Relaxed crystal structures

Y2InN3 (Immm), relaxed in r2SCAN:
{"group": "Immm", "cell": {"a": 3.42, "b": 10.116, "c": 4.862}, "sites": [["In", "2a", 0, 0, 0], ["Y", "4g", 0, 0.3348, 0], ["N", "2c", 0.5, 0.5, 0], ["N", "4h", 0, 0.3336, 0.5]]}

Y3InN4 (Pm-3m), relaxed in r2SCAN:
{"group": "Pm-3m", "cell": {"a": 4.849}, "sites": [["In", "1a", 0, 0, 0], ["Y", "3c", 0, 0.5, 0.5], ["N", "1b", 0.5, 0.5, 0.5], ["N", "3d", 0.5, 0, 0]]}

Y3AsN4 (R3m), relaxed in r2SCAN:
{"group": "R3m", "cell": {"a": 6.95, "c": 8.222}, "sites": [["As", "3a", 0, 0, 0.045], ["Y", "9b", 0.1673, 0.8327, 0.35], ["N", "3a", 0, 0, 0.5196], ["N", "9b", 0.8601, 0.1399, 0.1534]]}

Y3SnN4 (Pm-3m), relaxed in r2SCAN:
{"group": "Pm-3m", "cell": {"a": 4.876}, "sites": [["Y", "3c", 0, 0.5, 0.5], ["Sn", "1a", 0, 0, 0], ["N", "1b", 0.5, 0.5, 0.5], ["N", "3d", 0.5, 0, 0]]}

Y2AsN3 (Cm), relaxed in r2SCAN:
{"group": "Cm", "cell": {"a": 6.263, "b": 9.962, "c": 3.512, "beta": 128.32}, "sites": [["As", "2a", 0.05, 0, 0.965], ["Y", "4b", 0.0227, 0.3333, 0.1447], ["N", "2a", 0.4194, 0, 0.4974], ["N", "4b", 0.0342, 0.1731, 0.653]]}

Y3PN4 (R3m), relaxed in r2SCAN:
{"group": "R3m", "cell": {"a": 6.975, "c": 7.763}, "sites": [["P", "3a", 0, 0, 0.054], ["Y", "9b", 0.1698, 0.8302, 0.377], ["N", "3a", 0, 0, 0.5306], ["N", "9b", 0.8713, 0.1287, 0.1434]]}

Y3AsN4 (I-43m), relaxed in r2SCAN:
{"group": "I-43m", "cell": {"a": 9.736}, "sites": [["As", "8c", 0.2668, 0.2668, 0.2668], ["Y", "12e", 0.2505, 0, 0], ["Y", "12d", 0.25, 0.5, 0], ["N", "2a", 0, 0, 0], ["N", "6b", 0, 0.5, 0.5], ["N", "24g", 0.249, 0.249, 0.4624]]}

Y3InN4 (I4/mmm), relaxed in r2SCAN:
{"group": "I4/mmm", "cell": {"a": 4.855, "c": 9.654}, "sites": [["In", "2a", 0, 0, 0], ["Y", "2b", 0, 0, 0.5], ["Y", "4d", 0, 0.5, 0.25], ["N", "4c", 0, 0.5, 0], ["N", "4e", 0, 0, 0.2525]]}
